Relaxed structures: Im-3m Na(100) on I4/mcm Hf2Si(001)

5 cells of Na(100) on 2 of Hf2Si(001), with [012] along [110]; the film is strained by −1.2% and −1.2% in the plane and +2.1% along its normal. The learned potential PET-MAD placed the film on the substrate, for up to three pairs of terminations. DFT then relaxed up to 6 Å on each side of the interface, with the rest of the substrate held and the rest of the film rigid, and the same atoms of each slab alone.

The interface (Hf40Na30Si20), relaxed in r2SCAN+rVV10:
90
Lattice="6.5379 6.5379 0 -6.5379 6.5379 0 0 0 38.4" pbc="T T F"
Hf 1.061 2.208 7.533
Hf -1.063 4.332 7.533
Hf -4.329 5.481 7.536
Hf 2.209 5.481 7.536
Hf -2.206 7.6 7.53
Hf 4.332 7.6 7.53
Hf 1.061 8.745 7.533
Hf -1.063 10.87 7.533
Si -0.001 0 8.753
Si -3.268 3.268 8.753
Si -0.001 6.538 8.753
Si -3.268 9.806 8.753
Hf -1.027 2.243 10.011
Hf 1.025 4.297 10.008
Hf -2.242 5.51 10.009
Hf 4.296 5.51 10.009
Hf -4.295 7.565 10.009
Hf 2.243 7.565 10.009
Hf -1.027 8.781 10.011
Hf 1.025 10.835 10.008
Si -3.268 3.268 11.318
Si -6.536 6.538 11.318
Si 0.002 6.538 11.318
Si -3.268 9.806 11.318
Hf 1.023 2.246 12.618
Hf -1.023 4.292 12.618
Hf -4.292 5.515 12.618
Hf 2.246 5.515 12.618
Hf -2.246 7.561 12.618
Hf 4.292 7.561 12.618
Hf 1.023 8.784 12.618
Hf -1.023 10.829 12.618
Si 0 0 13.892
Si -3.269 3.269 13.888
Si 3.269 3.269 13.891
Si 0 6.538 13.892
Hf -1.027 2.24 15.22
Hf 1.029 4.297 15.221
Hf -2.24 5.51 15.22
Hf 4.298 5.508 15.222
Hf -4.297 7.567 15.221
Hf 2.24 7.566 15.22
Hf -1.028 8.779 15.221
Hf 1.028 10.836 15.221
Si 0.001 0.001 16.473
Si -3.269 3.269 16.472
Si 3.27 3.269 16.476
Si 0 6.538 16.473
Hf 1.057 2.212 17.732
Hf -1.052 4.325 17.726
Hf -4.324 5.486 17.727
Hf 2.213 5.482 17.73
Hf -2.212 7.594 17.732
Hf 4.325 7.589 17.725
Hf 1.051 8.752 17.724
Hf -1.055 10.865 17.731
Si -3.27 3.269 18.937
Si -6.536 6.539 18.964
Si -0.001 6.538 18.962
Si -3.267 9.807 18.966
Na -1.192 2.106 20.774
Na 1.205 4.454 20.837
Na -2.099 5.34 20.793
Na 4.449 5.347 20.836
Na 2.098 7.729 20.763
Na -1.196 8.627 20.849
Na 1.2 10.977 20.791
Na -4.454 7.747 20.861
Na 0.037 6.543 23.544
Na 6.506 6.513 23.541
Na -0.626 3.467 23.992
Na 3.468 7.423 23.96
Na 0.757 9.624 24.031
Na -3.175 9.893 23.993
Na -3.448 5.86 24.051
Na 0.794 2.034 26.579
Na -3.129 3.342 26.579
Na 2.101 5.957 26.579
Na -1.822 7.264 26.579
Na -0.514 11.187 26.579
Na -0.522 4.639 28.7
Na -4.445 5.946 28.7
Na 4.708 7.254 28.7
Na 0.785 8.561 28.7
Na -3.137 9.869 28.7
Na 0.788 2.027 30.853
Na -3.135 3.334 30.853
Na 2.095 5.949 30.853
Na -1.828 7.257 30.853
Na -0.52 11.18 30.853

The strained slab of Im-3m Na(100) alone (Na30), relaxed in r2SCAN+rVV10:
30
Lattice="6.5379 6.5379 0 -6.5379 6.5379 0 0 0 24" pbc="T T F"
Na -0.487 4.636 6.644
Na 0.827 8.575 6.649
Na -4.412 5.958 6.653
Na 4.75 7.255 6.654
Na -3.097 9.87 6.659
Na 2.128 5.955 8.85
Na -1.791 7.254 8.849
Na 0.811 2.036 8.857
Na -3.112 3.337 8.862
Na -0.488 11.179 8.862
Na -0.492 4.644 10.963
Na -4.411 5.96 10.961
Na 4.74 7.261 10.963
Na 0.813 8.561 10.964
Na -3.108 9.869 10.96
Na 0.817 2.031 13.082
Na -3.106 3.338 13.082
Na 2.125 5.953 13.082
Na -1.798 7.261 13.082
Na -0.49 11.184 13.082
Na -0.499 4.635 15.202
Na -4.421 5.943 15.202
Na 4.732 7.25 15.202
Na 0.809 8.558 15.202
Na -3.114 9.866 15.202
Na 0.811 2.023 17.356
Na -3.112 3.331 17.356
Na 2.119 5.946 17.356
Na -1.804 7.254 17.356
Na -0.496 11.176 17.356

The interface (Hf40Na30Si20), relaxed in r2SCAN+rVV10:
90
Lattice="6.5379 6.5379 0 -6.5379 6.5379 0 0 0 38.4" pbc="T T F"
Si -0.002 0.005 7.059
Si -3.267 3.27 7.058
Si -0.002 6.543 7.059
Si -3.266 9.808 7.058
Hf -1.093 2.179 8.203
Hf 1.094 4.365 8.194
Hf -2.176 5.445 8.196
Hf 4.362 5.445 8.196
Hf -4.364 7.632 8.197
Hf 2.174 7.632 8.197
Hf -1.093 8.716 8.203
Hf 1.094 10.903 8.194
Si 0 0 9.508
Si -3.271 3.271 9.508
Si 3.267 3.271 9.508
Si 0 6.537 9.508
Hf 1.018 2.25 10.782
Hf -1.019 4.287 10.781
Hf -4.289 5.52 10.783
Hf 2.249 5.52 10.783
Hf -2.252 7.557 10.78
Hf 4.286 7.557 10.78
Hf 1.018 8.788 10.782
Hf -1.019 10.824 10.781
Si 0 0 12.093
Si -3.269 3.269 12.093
Si 3.269 3.269 12.093
Si 0 6.538 12.093
Hf -1.023 2.246 13.382
Hf 1.023 4.292 13.382
Hf -2.246 5.515 13.382
Hf 4.292 5.515 13.382
Hf -4.292 7.561 13.382
Hf 2.246 7.561 13.382
Hf -1.023 8.784 13.382
Hf 1.023 10.829 13.382
Si -3.268 3.269 14.676
Si 3.27 3.269 14.676
Si -6.537 6.537 14.675
Si -0.001 6.539 14.676
Hf 1.03 2.24 16
Hf -1.03 4.301 15.998
Hf -4.296 5.51 15.999
Hf 2.241 5.51 16.001
Hf -2.238 7.57 16.003
Hf 4.302 7.566 15.997
Hf 1.027 8.778 15.999
Hf -1.031 10.837 16.002
Si -3.271 3.278 17.285
Si 3.268 3.276 17.306
Si -6.531 6.542 17.3
Si 0 6.549 17.299
Hf 1.008 4.313 18.446
Hf -4.274 7.567 18.45
Hf -1.064 2.224 18.474
Hf -2.211 5.483 18.5
Hf 4.327 5.497 18.486
Hf 2.259 7.583 18.453
Hf -1.053 8.762 18.5
Hf 1.02 10.832 18.454
Na 2.941 3.323 20.909
Na -6.172 6.59 20.9
Na 0.368 6.76 21.037
Na 2.778 9.978 21.129
Na -0.512 3.572 21.43
Na 3.774 6.919 21.572
Na -2.809 6.709 21.715
Na -0.511 10.123 21.784
Na 1.984 4.889 23.736
Na 0.981 1.616 23.765
Na -4.645 5.014 24.728
Na 1.085 8.01 24.696
Na -1.22 4.195 24.757
Na -2.41 8.897 24.796
Na 4.822 6.439 25.002
Na 0.857 1.268 27.156
Na 2.165 5.191 27.156
Na -1.758 6.499 27.156
Na 3.473 9.114 27.156
Na -0.45 10.421 27.156
Na -0.459 3.873 29.277
Na -4.381 5.181 29.277
Na 4.772 6.488 29.277
Na 0.849 7.796 29.277
Na -3.074 9.103 29.277
Na 0.851 1.261 31.43
Na 2.159 5.184 31.43
Na -1.764 6.491 31.43
Na 3.466 9.107 31.43
Na -0.456 10.414 31.43

The interface (Hf40Na30Si20), relaxed in r2SCAN+rVV10:
90
Lattice="6.5379 6.5379 0 -6.5379 6.5379 0 0 0 38.4" pbc="T T F"
Si -3.263 3.272 7.093
Si -3.263 9.809 7.093
Hf -1.093 2.21 8.311
Hf 1.098 4.335 8.303
Hf -2.211 5.446 8.309
Hf 4.327 5.446 8.309
Hf -4.334 7.634 8.304
Hf 2.204 7.634 8.304
Hf -1.093 8.748 8.311
Hf 1.098 10.873 8.303
Si 0.001 0 9.502
Si 0.001 6.538 9.502
Si -3.27 3.27 9.564
Si 3.268 3.27 9.564
Hf 1.019 2.244 10.807
Hf -1.017 4.294 10.806
Hf -4.294 5.521 10.809
Hf 2.244 5.521 10.809
Hf -2.245 7.556 10.804
Hf 4.293 7.556 10.804
Hf 1.019 8.781 10.807
Hf -1.017 10.832 10.806
Si 0.001 0 12.103
Si -3.267 3.269 12.136
Si 0.001 6.538 12.103
Si -3.267 9.807 12.136
Hf -1.023 2.246 13.409
Hf 1.023 4.292 13.409
Hf -2.246 5.515 13.409
Hf 4.292 5.515 13.409
Hf -4.292 7.561 13.409
Hf 2.246 7.561 13.409
Hf -1.023 8.784 13.409
Hf 1.023 10.829 13.409
Si 0 0.001 14.699
Si -3.269 3.27 14.678
Si 3.268 3.268 14.678
Si 0 6.538 14.701
Hf 1.027 2.242 16.009
Hf -1.031 4.292 16.006
Hf -4.296 5.512 16.009
Hf 2.246 5.507 16.005
Hf -2.248 7.568 16.006
Hf 4.294 7.566 16.008
Hf 1.03 8.785 16.005
Hf -1.028 10.833 16.008
Si -0.002 0.002 17.286
Si -3.27 3.27 17.29
Si 3.266 3.267 17.29
Si -0.001 6.538 17.268
Hf -1.053 2.206 18.525
Hf 1.042 4.329 18.503
Hf -2.213 5.499 18.5
Hf 4.329 5.486 18.515
Hf -4.342 7.593 18.537
Hf 2.209 7.58 18.499
Hf -1.04 8.751 18.495
Hf 1.054 10.877 18.527
Si -3.268 3.267 19.722
Si -3.262 9.811 19.722
Na 6.447 6.535 20.94
Na -0.929 4.288 21.332
Na 2.292 5.63 21.324
Na -2.247 7.473 21.324
Na 0.913 8.825 21.315
Na 1.527 2.495 22.228
Na -4.068 5.037 22.215
Na 3.993 8.13 22.368
Na -1.565 10.555 22.362
Na 0.016 6.583 23.695
Na -0.026 0.045 24.752
Na -2.845 7.892 24.946
Na 1.315 9.416 24.949
Na -1.383 3.795 24.965
Na 2.775 5.196 24.969
Na 1.271 2.651 27.068
Na -3.959 5.266 27.068
Na -0.036 6.574 27.068
Na 3.886 7.881 27.068
Na -1.344 10.496 27.068
Na -1.354 3.95 29.188
Na 2.568 5.258 29.188
Na 6.491 6.565 29.188
Na -2.662 7.873 29.188
Na 1.261 9.18 29.188
Na 1.264 2.645 31.341
Na -3.966 5.26 31.341
Na -0.043 6.567 31.341
Na 3.879 7.875 31.341
Na -1.351 10.49 31.341
